Relaxed surfaces of RuSi (Pm-3m)

Miller indices refer to the conventional cell with roughly a = 2.9 Å. A slab's termination, or an adsorbate's site, needn't be the most stable one. Unless it was free, the lattice is the bulk crystal's, which may come from another functional.

A (320) slab (30 Ru and 30 Si atoms), relaxed in r2SCAN+rVV10:
60
Lattice="5.8162 0 0 0 10.4853 0 0 0 26.5184" pbc="T T F"
Si 1.454 10.384 7.407
Ru 2.93 1.74 7.771
Ru 5.795 1.74 7.771
Si 1.454 3.636 7.966
Si 4.362 3.733 8.023
Ru 0.018 5.621 8.535
Ru 2.89 5.621 8.535
Si 1.454 7.607 8.792
Si 4.362 7.606 8.776
Ru 0.002 9.573 9.196
Ru 2.906 9.573 9.196
Si 4.362 1.138 9.558
Si 1.454 1.256 9.608
Ru 0 3.24 10.148
Ru 2.908 3.24 10.148
Si 1.454 5.228 10.438
Si 4.362 5.249 10.428
Ru 2.91 7.252 10.893
Ru 5.814 7.252 10.893
Si 1.454 9.253 11.146
Si 4.362 9.24 11.224
Ru 0 0.765 11.602
Ru 2.908 0.765 11.602
Si 4.362 2.811 12.044
Si 1.454 2.821 12.058
Ru 2.909 4.868 12.507
Ru 5.815 4.868 12.507
Si 1.454 6.87 12.878
Si 4.362 6.87 12.884
Ru 0 8.872 13.259
Ru 2.908 8.872 13.259
Si 1.454 0.389 13.634
Si 4.362 0.389 13.641
Ru 0.001 2.391 14.012
Ru 2.907 2.391 14.012
Si 1.454 4.448 14.475
Si 4.362 4.438 14.461
Ru 0 6.494 14.916
Ru 2.908 6.494 14.916
Si 1.454 8.504 15.295
Si 4.362 8.492 15.372
Ru 0.002 0.007 15.625
Ru 2.906 0.007 15.625
Si 1.454 2.01 16.09
Si 4.362 2.031 16.08
Ru 0 4.019 16.37
Ru 2.908 4.019 16.37
Si 4.362 6.003 16.911
Si 1.454 6.121 16.961
Ru 2.91 8.171 17.322
Ru 5.815 8.171 17.322
Si 1.454 10.138 17.743
Si 4.362 10.138 17.727
Ru 2.926 1.638 17.983
Ru 5.799 1.638 17.983
Si 1.454 3.526 18.496
Si 4.362 3.624 18.552
Ru 0.022 5.519 18.747
Ru 2.887 5.519 18.747
Si 4.362 7.36 19.112

A (211) slab (26 Ru and 26 Si atoms), relaxed in r2SCAN+rVV10:
52
Lattice="5.037 0 0 0 8.2254 0 0 0 29.854" pbc="T T F"
Si 0.883 8.223 7.309
Ru 3.445 8.221 7.403
Si 4.168 2.038 8.414
Si 4.165 6.182 8.421
Ru 1.645 1.999 8.505
Ru 1.644 6.222 8.51
Si 2.667 4.109 8.805
Ru 4.956 4.111 9.568
Si 2.499 8.225 9.604
Ru 5.019 0.001 9.725
Ru 3.334 2.048 10.839
Si 0.826 2.091 10.755
Si 0.825 6.134 10.761
Ru 3.338 6.178 10.843
Si 4.161 4.112 11.87
Ru 1.629 4.116 12.038
Ru 1.664 8.222 12.016
Si 4.15 8.224 11.974
Si 2.497 2.059 13.146
Ru 5.013 2.048 13.163
Si 2.494 6.166 13.161
Ru 5.012 6.177 13.174
Si 0.83 4.114 14.314
Ru 3.363 4.116 14.334
Si 0.825 8.224 14.337
Ru 3.352 8.222 14.355
Ru 1.685 2.059 15.499
Si 4.212 2.058 15.517
Ru 1.674 6.166 15.52
Si 4.207 6.168 15.54
Ru 0.024 0.008 16.691
Ru 0.025 4.105 16.68
Si 2.543 4.115 16.693
Si 2.539 8.222 16.708
Ru 3.373 2.059 17.838
Ru 3.408 6.166 17.816
Si 0.887 2.058 17.88
Si 0.876 6.169 17.984
Ru 1.703 0.009 19.015
Ru 1.699 4.104 19.011
Si 4.211 4.148 19.093
Si 4.211 8.19 19.099
Ru 0.018 2.055 20.128
Si 2.538 2.057 20.25
Ru 0.081 6.171 20.286
Si 2.37 6.172 21.049
Ru 3.392 0.058 21.349
Ru 3.393 4.059 21.344
Si 0.869 0.018 21.44
Si 0.872 4.099 21.433
Ru 1.591 2.061 22.451
Si 4.154 2.058 22.545

A (210) slab (24 Ru and 24 Si atoms), relaxed in r2SCAN+rVV10:
48
Lattice="5.8162 0 0 0 6.5027 0 0 0 30.0265" pbc="T T F"
Si 1.454 6.072 7.425
Ru 2.926 1.348 8.026
Ru 5.798 1.348 8.026
Si 1.454 3.16 8.487
Si 4.362 3.283 8.465
Ru 0.013 5.096 9.154
Ru 2.895 5.096 9.154
Si 4.362 0.559 9.738
Si 1.454 0.667 9.8
Ru 2.912 2.589 10.562
Ru 5.813 2.589 10.562
Si 1.454 4.524 11.032
Si 4.362 4.515 11.104
Ru 0 6.469 11.75
Ru 2.908 6.469 11.75
Si 1.454 1.942 12.413
Si 4.362 1.927 12.406
Ru 0.001 3.91 13.106
Ru 2.907 3.91 13.106
Si 1.454 5.84 13.701
Si 4.362 5.842 13.706
Ru 0 1.283 14.343
Ru 2.908 1.283 14.343
Si 1.454 3.251 15.02
Si 4.362 3.251 15.006
Ru 0 5.22 15.683
Ru 2.908 5.22 15.683
Si 1.454 0.66 16.32
Si 4.362 0.663 16.326
Ru 2.909 2.593 16.921
Ru 5.815 2.593 16.921
Si 1.454 4.576 17.62
Si 4.362 4.561 17.614
Ru 0 0.034 18.277
Ru 2.908 0.034 18.277
Si 1.454 1.988 18.923
Si 4.362 1.979 18.995
Ru 0.003 3.914 19.464
Ru 2.905 3.914 19.464
Si 4.362 5.835 20.226
Si 1.454 5.944 20.289
Ru 2.921 1.407 20.872
Ru 5.803 1.407 20.872
Si 4.362 3.343 21.54
Si 1.454 3.22 21.562
Ru 0.018 5.155 22.001
Ru 2.89 5.155 22.001
Si 4.362 0.431 22.602
